Relaxed surfaces of MgB4O7 (Cmcm)

Miller indices refer to the conventional cell with roughly a = 10.8 Å, b = 6.5 Å, c = 5.2 Å. A slab's termination, or an adsorbate's site, needn't be the most stable one. Unless it was free, the lattice is the bulk crystal's, which may come from another functional.

A (110) slab (16 B, 4 Mg and 28 O atoms), relaxed in r2SCAN+rVV10:
48
Lattice="5.1283 0 0 0 6.3024 0 0 0 24.5922" pbc="T T F"
O 3.846 2.6 7.206
B 3.846 1.254 7.485
O 2.647 0.638 7.682
O 5.045 0.638 7.682
O 1.282 4.971 7.865
O 3.846 4.847 8.047
Mg 1.282 2.173 8.08
B 0.068 5.591 8.339
B 2.496 5.591 8.339
B 3.846 3.397 8.441
O 2.675 3.038 9.215
O 5.017 3.038 9.215
O 0.096 5.806 9.788
O 2.468 5.806 9.788
B 1.282 5.492 10.53
B 0 3.16 10.647
B 2.564 3.16 10.647
O 1.282 3.964 10.928
Mg 3.846 0.363 11.012
O 3.846 3.812 11.198
O 0.1 1.859 11.253
O 2.464 1.859 11.253
O 1.282 6.181 11.831
B 1.282 1.344 11.869
B 3.846 4.17 12.723
O 3.846 5.635 12.761
O 2.664 3.654 13.339
O 5.028 3.654 13.339
O 1.282 1.701 13.394
Mg 1.282 5.151 13.58
O 3.846 1.549 13.665
B 0 2.353 13.945
B 2.564 2.353 13.945
B 3.846 0.021 14.063
O 2.66 6.01 14.804
O 5.032 6.01 14.804
O 0.111 2.476 15.377
O 2.453 2.476 15.377
B 1.282 2.117 16.152
B 2.632 6.226 16.253
B 5.061 6.226 16.253
O 1.282 0.667 16.545
Mg 3.846 3.34 16.512
O 3.846 0.543 16.727
O 0.083 4.876 16.91
O 2.481 4.876 16.91
B 1.282 4.26 17.107
O 1.282 2.914 17.386

A (100) slab (16 B, 4 Mg and 28 O atoms), relaxed in r2SCAN+rVV10:
48
Lattice="5.1283 0 0 0 6.4966 0 0 0 25.7935" pbc="T T F"
O 1.282 0.065 7.094
O 3.846 6.432 7.094
B 0 0 7.712
B 2.564 0 7.712
O 2.646 1.234 8.753
O 5.047 1.234 8.753
O 0.081 5.263 8.753
O 2.483 5.263 8.753
B 3.846 1.704 9.126
B 1.282 4.792 9.126
Mg 1.282 1.764 10.119
Mg 3.846 4.733 10.119
O 3.846 2.683 10.185
O 1.282 3.813 10.185
B 3.846 1.989 11.491
B 1.282 4.508 11.491
O 2.663 1.186 11.579
O 5.029 1.186 11.579
O 0.099 5.311 11.579
O 2.465 5.311 11.579
B 0 0 12.382
B 2.564 0 12.382
O 3.846 3.098 12.562
O 1.282 3.399 12.562
O 1.282 0.15 13.231
O 3.846 6.346 13.231
B 0 3.248 13.411
B 2.564 3.248 13.411
O 0.099 2.063 14.215
O 2.465 2.063 14.215
O 2.663 4.434 14.215
O 5.029 4.434 14.215
B 1.282 1.259 14.302
B 3.846 5.237 14.302
O 1.282 0.565 15.609
O 3.846 5.932 15.609
Mg 3.846 1.484 15.675
Mg 1.282 5.012 15.675
B 1.282 1.544 16.668
B 3.846 4.953 16.668
O 0.081 2.015 17.041
O 2.483 2.015 17.041
O 2.646 4.482 17.041
O 5.047 4.482 17.041
B 0 3.248 18.081
B 2.564 3.248 18.081
O 3.846 3.184 18.699
O 1.282 3.313 18.699

A (210) slab (40 B, 10 Mg and 70 O atoms), relaxed in r2SCAN+rVV10:
120
Lattice="5.1283 0 0 0 16.8967 0 0 0 27.489" pbc="T T F"
O 1.282 13.344 7.215
O 3.846 13.251 7.295
B 0 13.728 7.722
B 2.565 13.728 7.722
O 2.641 15.296 7.737
O 5.052 15.296 7.737
B 3.846 15.922 7.722
O 3.846 0.409 7.88
Mg 1.282 16.596 8.508
B 3.846 0.771 9.28
O 1.282 2.471 9.256
O 0.08 13.427 9.329
O 2.484 13.427 9.329
O 3.846 2.285 9.385
O 2.651 4.39 9.721
O 5.042 4.39 9.721
B 3.846 5.039 9.726
O 2.669 0.197 9.916
O 5.023 0.197 9.916
B 0.064 2.89 9.896
B 2.5 2.89 9.896
O 3.846 6.407 9.901
B 1.282 13.321 9.912
Mg 1.282 5.685 10.567
Mg 3.846 13.982 10.687
O 0.095 2.629 11.343
O 2.469 2.629 11.343
B 3.846 6.766 11.314
O 1.282 8.47 11.318
B 0.001 16.749 11.295
B 2.563 16.749 11.295
O 3.846 8.276 11.436
O 1.282 13.262 11.354
O 0.1 15.31 11.46
O 2.464 15.31 11.46
O 1.282 0.514 11.839
O 2.654 10.382 11.8
O 5.039 10.382 11.8
B 3.846 11.02 11.819
B 1.282 2.094 11.938
O 2.67 6.182 11.935
O 5.022 6.182 11.935
B 1.282 14.647 11.9
O 3.846 0.276 12.039
B 0.063 8.889 11.952
B 2.501 8.889 11.952
O 3.846 12.403 12.046
Mg 1.282 11.722 12.638
Mg 3.846 3.032 12.773
B 2.568 5.812 13.317
B 5.125 5.812 13.317
O 1.282 2.33 13.394
O 0.095 8.613 13.406
O 2.469 8.613 13.406
O 1.282 14.46 13.435
O 0.102 4.395 13.476
O 2.463 4.395 13.476
B 3.846 12.69 13.531
B 3.846 0.118 13.586
O 3.846 14.217 13.632
B 1.282 3.701 13.903
O 1.282 6.498 13.857
B 1.282 8.025 13.958
O 2.666 16.321 14.013
O 5.027 16.321 14.013
O 3.846 1.489 14.095
O 3.846 6.256 14.054
O 2.66 12.103 14.083
O 5.033 12.103 14.083
B 0.004 14.904 14.172
B 2.561 14.904 14.172
Mg 1.282 0.787 14.716
Mg 3.846 8.994 14.852
O 1.282 3.543 15.45
O 1.282 8.313 15.443
B 2.627 11.827 15.537
B 5.065 11.827 15.537
B 3.846 1.725 15.551
B 3.846 6.069 15.589
O 0.106 14.534 15.554
O 2.458 14.534 15.554
O 3.846 3.305 15.65
B 1.282 9.695 15.67
O 0.09 10.334 15.689
O 2.474 10.334 15.689
O 2.665 5.406 16.029
O 5.028 5.406 16.029
O 2.659 1.19 16.146
O 5.033 1.19 16.146
O 3.846 7.454 16.136
O 1.282 12.439 16.053
B 2.565 3.967 16.195
B 5.127 3.967 16.195
O 3.846 12.245 16.171
B 1.282 13.95 16.175
Mg 1.282 6.734 16.802
Mg 3.846 15.031 16.922
B 2.629 0.929 17.593
B 5.064 0.929 17.593
O 0.105 3.622 17.573
O 2.459 3.622 17.573
B 3.846 7.395 17.577
O 1.282 14.308 17.588
B 1.282 15.677 17.763
O 0.087 16.326 17.768
O 2.477 16.326 17.768
O 1.282 1.534 18.104
O 3.846 1.348 18.233
B 1.282 3.048 18.209
O 2.644 7.289 18.16
O 5.049 7.289 18.16
Mg 3.846 4.12 18.981
O 1.282 3.41 19.609
B 1.282 4.793 19.767
O 0.077 5.42 19.752
O 2.487 5.42 19.752
B 0 6.988 19.767
B 2.564 6.988 19.767
O 1.282 7.464 20.194
O 3.846 7.372 20.274
